Relaxed structures from a DFT study of O at the Σ5 (310)[001] symmetric tilt grain boundary in fcc Cu

They can include metastable forms and reference structures, such as a clean host or a free molecule. Learned potentials proposed many of the starting structures, and made any amorphous part.

A bicrystal and its third vector (Cu160O), relaxed in r2SCAN:
161
Lattice="7.1513 5.6536 0.0046 -7.1513 5.6536 0.0048 -0.0002 0.0193 23.2505" pbc="T T T"
Cu -2.68 3.134 1.138
Cu 0.897 3.135 1.143
Cu -2.682 8.788 1.143
Cu 0.896 8.787 1.142
Cu -0.89 1.406 1.546
Cu -4.468 7.062 1.561
Cu -0.895 7.059 1.551
Cu 2.683 7.058 1.553
Cu -6.254 5.358 2.084
Cu -2.682 5.358 2.084
Cu 0.895 5.359 2.09
Cu 4.472 5.359 2.085
Cu -4.468 3.699 2.689
Cu -0.892 3.699 2.685
Cu 2.683 3.698 2.694
Cu -0.893 9.352 2.689
Cu 0.896 1.956 3.276
Cu -2.68 7.61 3.276
Cu 0.895 7.611 3.275
Cu 4.472 7.611 3.275
Cu -4.468 5.935 3.818
Cu -0.893 5.934 3.809
Cu 2.684 5.932 3.814
Cu 6.26 5.934 3.809
Cu -2.678 4.24 4.366
Cu 0.896 4.24 4.369
Cu 4.471 4.24 4.364
Cu 0.894 9.894 4.371
Cu -0.892 2.541 4.944
Cu -0.891 8.194 4.949
Cu 2.684 2.543 4.952
Cu 2.684 8.196 4.952
Cu 0.894 0.841 5.514
Cu -2.678 6.494 5.514
Cu 0.895 6.495 5.512
Cu 4.473 6.495 5.512
Cu -4.467 4.806 6.062
Cu -0.889 4.805 6.06
Cu 2.684 4.802 6.073
Cu -0.895 10.458 6.065
Cu -2.678 3.105 6.628
Cu 0.894 3.103 6.629
Cu -2.677 8.757 6.629
Cu 0.895 8.759 6.633
Cu -0.895 1.407 7.207
Cu -4.467 7.065 7.209
Cu -0.888 7.06 7.212
Cu 2.684 7.057 7.205
Cu -6.268 5.366 7.76
Cu -2.667 5.366 7.76
Cu 0.898 5.366 7.768
Cu 4.471 5.366 7.763
Cu -4.467 3.68 8.306
Cu -0.885 3.69 8.304
Cu 2.684 3.685 8.314
Cu -0.898 9.343 8.309
Cu 0.888 1.949 8.894
Cu -2.671 7.602 8.895
Cu 0.905 7.602 8.888
Cu 4.464 7.603 8.888
Cu -4.467 5.915 9.42
Cu -0.87 5.939 9.502
Cu 6.239 5.939 9.502
Cu 2.684 5.951 9.487
Cu -2.673 4.24 10.022
Cu 0.911 4.254 10.036
Cu 4.457 4.254 10.032
Cu 0.891 9.894 10.027
Cu -0.916 2.53 10.448
Cu 2.684 2.577 10.448
Cu -0.866 8.184 10.452
Cu 2.684 8.159 10.47
Cu 0.673 0.87 11.448
Cu -2.456 6.523 11.446
Cu -4.467 4.676 11.61
Cu -0.855 4.71 11.613
Cu 2.684 4.846 11.622
Cu 0.851 6.613 11.644
Cu 4.518 6.613 11.642
Cu -0.927 10.364 11.618
O -4.467 6.729 11.804
Cu -0.845 2.54 12.771
Cu -0.938 8.194 12.776
Cu 2.685 8.166 12.772
Cu 2.684 2.702 12.876
Cu -2.667 4.236 13.192
Cu 0.893 4.333 13.231
Cu 4.476 4.333 13.226
Cu 0.884 9.89 13.196
Cu -0.934 5.976 13.722
Cu 6.302 5.976 13.722
Cu -4.467 5.966 13.808
Cu 2.684 5.979 13.758
Cu 0.877 7.619 14.325
Cu 4.491 7.618 14.326
Cu 0.895 2.019 14.403
Cu -2.679 7.673 14.403
Cu -4.467 3.714 14.906
Cu -0.894 3.727 14.923
Cu -0.89 9.381 14.927
Cu 2.684 3.765 14.987
Cu -6.253 5.399 15.462
Cu -2.682 5.399 15.462
Cu 0.878 5.416 15.488
Cu 4.49 5.415 15.483
Cu -0.887 1.443 16.028
Cu -0.897 7.097 16.033
Cu 2.684 7.096 16.019
Cu -4.468 7.103 16.052
Cu -2.681 3.134 16.594
Cu 0.889 3.157 16.637
Cu -2.673 8.811 16.637
Cu 0.897 8.788 16.598
Cu -4.468 4.834 17.167
Cu -0.903 4.842 17.175
Cu 2.684 4.861 17.195
Cu -0.881 10.496 17.18
Cu 0.898 0.879 17.731
Cu -2.682 6.533 17.731
Cu 0.89 6.534 17.735
Cu 4.478 6.534 17.735
Cu -0.895 2.579 18.292
Cu 2.684 2.586 18.298
Cu -0.889 8.232 18.297
Cu 2.684 8.227 18.286
Cu -2.683 4.275 18.865
Cu 0.891 4.283 18.886
Cu 4.476 4.283 18.881
Cu 0.899 9.929 18.869
Cu -4.468 5.972 19.434
Cu -0.898 5.973 19.438
Cu 2.683 5.974 19.441
Cu 6.265 5.973 19.438
Cu 0.896 1.996 19.971
Cu 0.895 7.648 19.973
Cu 4.472 7.649 19.973
Cu -2.68 7.65 19.971
Cu -4.468 3.734 20.544
Cu -0.896 3.736 20.551
Cu 2.683 3.74 20.557
Cu -0.888 9.39 20.556
Cu -6.251 5.396 21.151
Cu -2.684 5.396 21.151
Cu 0.892 5.398 21.159
Cu 4.475 5.398 21.154
Cu -0.89 1.445 21.692
Cu -4.468 7.103 21.693
Cu -0.895 7.098 21.696
Cu 2.683 7.096 21.698
Cu -2.683 3.171 22.101
Cu 0.895 3.174 22.104
Cu -2.68 8.828 22.104
Cu 0.898 8.825 22.105
Cu 0.9 0.922 23.248
Cu -4.468 4.735 23.243
Cu -0.896 4.736 23.242
Cu 2.683 4.737 23.247
Cu -2.685 6.575 23.248
Cu 0.894 6.574 23.25
Cu 4.473 6.573 23.25
Cu -0.889 10.39 23.246
